Relaxed structures from a DFT study of interstitial C near the interface of SiO2 on the polar faces of 4H-SiC

They can include metastable forms and reference structures, such as a clean host or a free molecule. Learned potentials proposed many of the starting structures, and made any amorphous part.

A periodic cell (C183H16O126Si240, charge +1, net moment 1 μB), relaxed in HSE06:
565
Lattice="10.6704 11.089 0 -11.524 11.089 0 -0.8096 0.6209 25.9901" pbc="T T T"
C 4.054 4.634 0.508
C 3.628 15.727 0.513
C -7.932 7.628 0.636
C 3.164 7.625 0.638
C 0.967 5.302 0.735
C -4.944 6.866 0.713
C 6.152 6.864 0.713
C -2.826 9.034 0.718
C 8.273 9.029 0.72
C -3.566 12.139 0.746
C 7.537 12.135 0.744
C -6.595 12.723 0.665
C 4.503 12.728 0.666
C 0.54 16.391 0.735
C 1.883 2.383 0.778
C -1.084 3.055 0.808
C -1.914 6.071 0.814
C 0.181 8.293 0.816
C -5.795 9.82 0.794
C 5.301 9.819 0.796
C -8.783 10.562 0.776
C 2.316 10.563 0.772
C -0.675 11.206 0.783
C 10.422 11.202 0.786
C 1.457 13.472 0.773
C -1.514 14.143 0.804
C -4.496 14.981 0.791
C 6.604 14.982 0.787
C -2.342 17.157 0.817
C -0.246 19.379 0.818
Si 2.749 5.852 1.179
Si -7.901 13.989 1.246
Si 3.196 13.992 1.245
Si 2.321 16.945 1.179
Si -6.225 8.089 1.34
Si 4.872 8.087 1.341
Si -4.067 10.33 1.282
Si 7.032 10.327 1.281
Si -5.793 16.219 1.3
Si 5.307 16.222 1.299
Si 0.606 3.582 1.4
Si -2.362 4.323 1.399
Si -0.228 6.588 1.445
Si -3.246 7.324 1.358
Si 1.893 8.821 1.353
Si -1.118 9.503 1.389
Si -7.067 11.045 1.376
Si 4.031 11.047 1.373
Si -10.067 11.753 1.396
Si 1.03 11.754 1.393
Si -4.932 13.267 1.365
Si 6.169 13.267 1.359
Si 0.176 14.67 1.397
Si -2.791 15.41 1.402
Si -0.655 17.675 1.447
Si -3.673 18.409 1.36
Si 1.466 19.91 1.355
Si -1.544 20.588 1.392
Si -1.895 12.457 1.511
Si 9.205 12.456 1.512
C 2.75 5.845 3.131
C 2.322 16.936 3.13
C -3.223 7.323 3.24
C -6.222 8.076 3.223
C 4.876 8.074 3.224
C 1.904 8.808 3.24
C -4.065 10.317 3.201
C 7.034 10.315 3.198
C 4.033 11.039 3.249
C -4.932 13.244 3.249
C 6.168 13.244 3.242
C -7.904 13.991 3.173
C 3.191 13.992 3.169
C -5.799 16.203 3.202
C 5.299 16.204 3.199
C -3.65 18.409 3.242
C 1.477 19.897 3.241
C 0.62 3.613 3.275
C -2.362 4.362 3.269
C -0.222 6.575 3.297
C -1.099 9.525 3.269
C -7.063 11.04 3.253
C -10.055 11.76 3.273
C 1.04 11.76 3.271
C -1.924 12.48 3.345
C 9.176 12.48 3.343
C 0.19 14.7 3.273
C -2.791 15.449 3.273
C -0.65 17.663 3.299
C -1.524 20.612 3.27
Si 2.342 4.13 3.828
Si 4.447 6.344 3.827
Si -4.508 8.576 3.837
Si 6.591 8.574 3.837
Si 4.882 14.48 3.841
Si 1.912 15.22 3.823
Si 4.019 17.434 3.824
Si 0.211 1.899 3.927
Si -0.653 4.848 3.895
Si -3.661 5.599 3.854
Si 1.497 7.074 3.854
Si -1.517 7.807 3.891
Si -7.492 9.311 3.87
Si 3.605 9.31 3.867
Si 0.617 10.029 3.885
Si -2.373 10.754 3.905
Si 8.726 10.753 3.902
Si -5.355 11.522 3.869
Si 5.744 11.521 3.862
Si -8.339 12.272 3.864
Si 2.756 12.272 3.859
Si -0.218 12.987 3.927
Si -3.228 13.726 3.898
Si 7.872 13.726 3.89
Si -6.216 14.481 3.85
Si -1.082 15.936 3.898
Si -4.089 16.686 3.86
Si 1.069 18.165 3.855
Si -1.944 18.895 3.894
Si 0.192 21.118 3.886
C 2.346 4.131 5.739
C -3.656 5.601 5.744
C 4.454 6.347 5.731
C 1.495 7.076 5.75
C -4.509 8.572 5.737
C 6.59 8.569 5.736
C 4.886 14.475 5.739
C 1.914 15.22 5.733
C 4.025 17.438 5.727
C 1.066 18.167 5.75
C 0.204 1.903 5.799
C -0.653 4.854 5.772
C -1.513 7.811 5.773
C -7.49 9.31 5.763
C 3.607 9.307 5.761
C 0.622 10.032 5.779
C -2.374 10.759 5.786
C 8.728 10.759 5.779
C -5.354 11.513 5.761
C 5.744 11.51 5.752
C -8.338 12.269 5.766
C 2.757 12.266 5.759
C -0.226 12.989 5.802
C -3.228 13.726 5.778
C 7.873 13.726 5.768
C -6.211 14.476 5.752
C -1.083 15.942 5.776
C -4.083 16.689 5.752
C -1.939 18.9 5.775
C 0.197 21.124 5.779
Si 0.643 3.634 6.379
Si -2.368 4.366 6.365
Si 2.765 5.849 6.384
Si -0.215 6.583 6.368
Si -3.235 7.333 6.356
Si -6.214 8.072 6.368
Si 4.885 8.07 6.366
Si -9.188 8.803 6.389
Si 1.909 8.799 6.387
Si -1.087 9.535 6.398
Si -4.084 10.283 6.396
Si 7.02 10.283 6.386
Si -7.06 11.032 6.392
Si 4.037 11.03 6.382
Si -10.039 11.763 6.404
Si 1.057 11.759 6.401
Si -1.946 12.489 6.387
Si 9.156 12.489 6.38
Si -4.938 13.233 6.383
Si 6.162 13.232 6.365
Si -7.909 13.988 6.39
Si 3.186 13.988 6.376
Si 0.213 14.722 6.379
Si -2.798 15.455 6.377
Si -5.794 16.206 6.364
Si 5.302 16.206 6.351
Si 2.335 16.938 6.379
Si -0.642 17.671 6.371
Si -3.659 18.421 6.362
Si -1.51 20.625 6.397
C -2.363 4.363 8.242
C -5.37 5.12 8.233
C -0.21 6.588 8.246
C -3.237 7.34 8.231
C 6.161 13.223 8.243
C -0.636 17.675 8.248
C -3.659 18.429 8.239
C 0.65 3.636 8.257
C 2.763 5.85 8.285
C -6.211 8.072 8.263
C 4.889 8.07 8.261
C -9.187 8.803 8.28
C 1.909 8.797 8.28
C -1.086 9.54 8.285
C -4.084 10.289 8.289
C 7.026 10.288 8.274
C -7.061 11.029 8.289
C 4.038 11.026 8.28
C -10.04 11.767 8.293
C 1.058 11.76 8.295
C -1.947 12.487 8.261
C 9.157 12.487 8.251
C -4.941 13.226 8.269
C -7.906 13.984 8.291
C 3.188 13.983 8.271
C 0.218 14.722 8.258
C -2.793 15.453 8.258
C -5.796 16.212 8.25
C 2.332 16.937 8.277
C -1.505 20.631 8.281
Si -1.052 3.112 8.84
Si -1.937 6.121 8.811
Si -4.534 14.959 8.845
Si 6.567 14.955 8.818
Si -2.358 17.211 8.825
Si 1.056 5.352 8.907
Si -4.935 6.838 8.878
Si -7.907 7.571 8.912
Si 3.194 7.572 8.917
Si 0.199 8.305 8.898
Si -2.805 9.052 8.894
Si -5.79 9.791 8.92
Si 5.325 9.79 8.894
Si -8.762 10.529 8.915
Si 2.338 10.517 8.908
Si -11.755 11.273 8.903
Si -0.664 11.272 8.899
Si -3.65 12.016 8.918
Si 7.456 12.016 8.9
Si -6.639 12.748 8.943
Si 4.464 12.755 8.909
Si -9.61 13.497 8.923
Si 1.487 13.497 8.909
Si -1.483 14.201 8.851
Si -7.486 15.706 8.922
Si 3.609 15.706 8.902
Si 0.628 16.439 8.909
Si -5.356 17.932 8.889
Si -0.223 19.395 8.899
Si -3.218 20.142 8.895
C -1.038 3.101 10.699
C -1.943 6.126 10.658
C -1.471 14.188 10.716
C 6.559 14.947 10.665
C -4.547 14.957 10.701
C -2.357 17.217 10.673
C 1.054 5.351 10.818
C -4.935 6.836 10.774
C -7.902 7.569 10.818
C 3.207 7.573 10.835
C 0.194 8.299 10.796
C -2.813 9.051 10.791
C -5.79 9.79 10.826
C 5.343 9.796 10.785
C -8.766 10.529 10.804
C 2.346 10.508 10.81
C -11.756 11.281 10.795
C -0.664 11.279 10.794
C -3.645 12.023 10.833
C 7.465 12.026 10.808
C 4.468 12.762 10.825
C -9.61 13.507 10.829
C 1.489 13.501 10.815
C -7.482 15.71 10.833
C 3.614 15.706 10.807
C 0.629 16.429 10.822
C -5.353 17.942 10.792
C -0.224 19.385 10.789
C -3.211 20.143 10.788
C -6.641 12.747 10.872
Si -2.365 4.357 11.073
Si -2.792 15.455 11.098
Si -1.498 1.434 11.444
Si 0.607 3.626 11.449
Si -5.325 5.098 11.371
Si -0.273 6.556 11.375
Si -3.224 7.301 11.374
Si -9.194 8.802 11.415
Si 1.909 8.776 11.434
Si -1.101 9.548 11.364
Si -4.086 10.291 11.438
Si 7.048 10.295 11.419
Si 4.071 11.017 11.394
Si -10.045 11.772 11.405
Si 1.062 11.766 11.363
Si 6.192 13.267 11.423
Si -5.757 16.216 11.405
Si 2.342 16.934 11.446
Si -0.679 17.653 11.395
Si -3.631 18.403 11.384
Si -1.495 20.637 11.389
Si 2.766 5.848 11.458
Si -6.197 8.065 11.458
Si 4.915 8.1 11.455
Si -7.076 11.006 11.481
Si -1.936 12.522 11.453
Si -4.921 13.27 11.457
Si -7.919 13.999 11.499
Si 3.188 13.998 11.463
Si 0.181 14.707 11.454
C -2.372 4.33 12.795
C -2.788 15.442 12.823
C 1.08 11.742 13.226
C -5.282 5.082 13.251
C -0.359 6.487 13.27
C -3.218 7.269 13.271
C 1.67 8.679 13.311
C -9.208 8.792 13.29
C -1.16 9.573 13.252
C -4.102 10.295 13.331
C 7.076 10.307 13.307
C 4.162 10.971 13.275
C -10.039 11.772 13.263
C -5.732 16.261 13.297
C -0.702 17.616 13.296
C -3.607 18.378 13.278
C -1.482 20.649 13.259
C -1.499 1.461 13.421
C 0.563 3.628 13.402
C 2.76 5.869 13.369
C -6.181 8.056 13.401
C 4.916 8.26 13.419
C -7.081 10.988 13.406
C -1.937 12.545 13.445
C -4.91 13.299 13.392
C 6.219 13.29 13.356
C 3.179 13.996 13.421
C 0.145 14.69 13.426
C 2.364 16.936 13.353
C -7.937 14.022 13.459
Si 0.527 10.041 13.719
Si -0.931 4.764 13.827
Si -3.468 5.428 13.774
Si -1.534 7.799 13.825
Si -3.884 16.555 13.8
Si -1.908 18.91 13.845
Si -2.736 2.881 13.854
Si -6.538 6.296 13.914
Si 1.306 6.948 13.888
Si 6.71 8.574 13.95
C 4.169 9.57 13.876
Si -10.46 10.048 13.88
Si -2.414 10.794 13.934
Si 8.771 10.784 13.922
Si 5.825 11.556 13.932
Si 2.816 12.216 13.879
Si -3.172 13.991 13.884
Si 4.938 14.506 13.941
Si -1.327 15.883 13.851
Si 1.004 18.156 13.891
Si 0.234 1.874 13.993
Si 2.247 4.181 14.041
Si 4.505 6.409 13.975
Si -4.446 8.532 13.954
Si -7.539 9.217 14.034
Si -5.372 11.539 13.972
Si -8.36 12.245 13.963
Si -0.179 12.923 13.978
Si -6.184 14.555 13.963
Si 1.834 15.272 14.033
Si 2.67 9.162 14.766
C -2.391 4.397 15.116
C -2.8 15.513 15.14
H 0.844 18.221 15.338
H 1.19 6.983 15.354
O 1.194 10.095 15.366
O -6.29 6.155 15.54
O -1.533 7.953 15.452
O -10.408 10.212 15.524
O 5.62 11.553 15.54
O 2.676 12.112 15.537
O -1.968 19.038 15.476
O 4.683 6.162 15.604
O -4.093 8.559 15.581
O 7.011 8.579 15.579
O -7.76 8.932 15.649
O -2.331 10.503 15.562
O 8.76 10.517 15.552
O -5.444 11.513 15.588
O -8.568 12.131 15.593
O 0.078 12.526 15.631
O -6.016 14.746 15.591
O 5.083 14.711 15.573
O 0.43 1.65 15.654
O 1.971 4.416 15.663
O 1.586 15.534 15.653
O 2.986 8.417 16.109
Si -2.602 8.988 16.119
Si -3.02 20.099 16.122
H -2.406 4.431 16.2
Si -9.986 11.629 16.221
Si 1.3 11.597 16.206
H -2.815 15.552 16.225
Si -6.411 15.988 16.546
Si 4.768 15.995 16.508
H -0.704 1.732 17.12
Si -8.012 8.229 17.105
Si 5.718 11.743 17.129
H -1.147 12.741 17.068
Si 1.983 16.211 17.086
O 2.02 17.823 17.067
Si 2.303 4.849 17.188
Si -5.29 11.8 17.157
O -4.044 12.812 17.331
O 6.997 12.687 17.375
O -7.686 15.519 17.426
O 3.463 15.653 17.396
O 2.182 6.427 17.514
O -4.813 5.261 17.639
Si 2.824 7.886 17.623
O -2.31 8.903 17.678
O -6.621 12.522 17.744
O 4.42 12.509 17.741
O -5.341 16.368 17.688
O -2.8 20.035 17.693
O -6.554 8.152 17.784
O 5.809 10.241 17.759
O 1.37 11.287 17.768
O -9.856 11.477 17.821
O -5.03 10.366 17.877
O -1.096 1.48 17.964
O -1.477 12.63 17.963
O -9.009 9.076 18.056
O 4.32 7.976 18.194
O 1.422 4.111 18.311
O 1.085 15.666 18.314
O -2.429 3.705 18.449
O 1.811 8.822 18.448
Si -2.902 13.228 18.394
Si 8.154 13.163 18.394
O -2.819 14.854 18.5
Si -5.503 9.013 18.643
O -2.119 6.424 18.693
Si 5.478 8.98 18.728
O -2.599 17.561 18.713
Si -2.674 7.935 18.92
Si -9.598 10.3 18.939
Si -3.159 19.069 18.933
O -4.284 8.02 19.013
O -4.774 19.129 19.031
Si 1.432 10.264 19.074
Si 4.113 13.289 19.134
Si -5.193 5.009 19.237
Si -6.912 13.216 19.184
O 2.548 13.677 19.256
Si -5.671 16.072 19.288
Si -2.376 4.995 19.437
O -8.469 13.529 19.449
O -6.011 14.505 19.437
O 5.052 14.551 19.378
Si -2.841 16.147 19.483
Si 1.456 14.795 19.646
Si 1.864 3.47 19.742
H -6.224 5.916 19.729
O -0.336 21.097 19.664
O -0.008 10.239 19.763
O -3.327 12.54 19.793
O 7.737 12.514 19.811
H -6.739 16.917 19.812
O -6.207 9.446 20.017
O -3.838 5.167 20.111
O 4.941 9.593 20.105
O -8.537 10.619 20.144
O -4.313 16.293 20.136
O -2.001 8.561 20.233
O 2.531 10.634 20.207
O 0.102 14.091 20.179
O -2.494 19.696 20.248
O -6.425 12.127 20.257
O 4.52 12.26 20.299
O 0.549 2.765 20.359
O -1.241 4.733 20.547
O -1.748 15.918 20.641
Si -6.991 10.682 20.674
Si 4.072 10.783 20.733
O 2.356 4.584 20.846
Si -1.429 20.771 20.812
Si -1.058 9.7 20.871
O 2.012 15.738 20.867
Si -0.523 3.51 21.336
O 9.261 10.971 21.323
Si 8.23 12.22 21.313
Si -2.882 12.254 21.312
Si -0.938 14.673 21.291
O -1.972 10.915 21.402
O -1.962 13.522 21.742
O -1.63 2.449 21.799
O 1.049 6.67 21.754
O 0.627 17.776 21.757
O -0.238 8.996 22.075
O -0.671 20.084 22.064
Si 1.626 5.208 22.164
O -6.564 10.63 22.234
O 6.908 11.977 22.228
O -4.216 12.08 22.225
Si 1.232 16.328 22.17
O 4.473 10.724 22.291
O 0.374 4.205 22.512
O -0.006 15.295 22.479
Si 0.201 7.612 22.763
Si -0.227 18.713 22.764
Si -5.489 11.519 23.079
Si 5.617 11.535 23.117
O -1.123 6.777 23.218
O -1.545 17.87 23.223
O 2.536 5.457 23.481
O 2.107 16.589 23.504
O -6.344 12.626 23.849
O 4.827 12.692 23.883
O 1.159 7.894 24.04
O 0.726 19.01 24.042
O -2.27 4.462 24.134
O -2.696 15.552 24.129
O 3.675 14.795 24.244
O -6.027 6 24.326
O -7.163 8.194 24.288
O 3.933 8.194 24.287
O -4.423 8.253 24.305
O 2.358 10.108 24.347
O 6.149 10.649 24.341
O -4.919 10.662 24.309
O -1.783 13.12 24.342
O -7.385 14.785 24.25
O -6.46 17.089 24.318
O -4.85 19.338 24.304
O -1.318 2.04 24.356
O -8.718 10.126 24.354
O -2.379 10.372 24.369
O -11.105 11.235 24.359
O -0.003 11.268 24.352
O -8.923 12.688 24.398
O 2.214 12.663 24.381
O -2.826 21.478 24.361
Si -1.506 5.874 24.495
Si -1.933 16.964 24.495
Si -7.849 16.257 24.605
Si 3.246 16.271 24.617
Si -5.783 7.521 24.837
Si 5.313 7.518 24.836
Si -8.659 8.571 24.777
Si 2.435 8.559 24.778
Si -7.461 13.291 24.774
Si 3.652 13.303 24.777
Si -3.779 9.676 24.856
Si 7.312 9.672 24.861
Si -9.607 11.326 24.926
Si 1.497 11.325 24.921
Si -1.468 11.633 24.912
Si 9.63 11.63 24.916
Si -2.292 3.123 25.076
Si -2.737 14.214 25.072
O -0.099 5.666 25.314
O -0.526 16.755 25.315
O -2.538 6.771 25.373
O -4.092 13.243 25.361
O 7.037 13.224 25.361
O -2.968 17.855 25.376
H 0.991 3.012 25.674
H -0.651 8.87 25.712
H 4.458 10.449 25.695
H -6.636 10.455 25.692
H 0.565 14.102 25.669
H -5.276 15.586 25.687
H 5.826 15.59 25.683
H -1.075 19.956 25.714
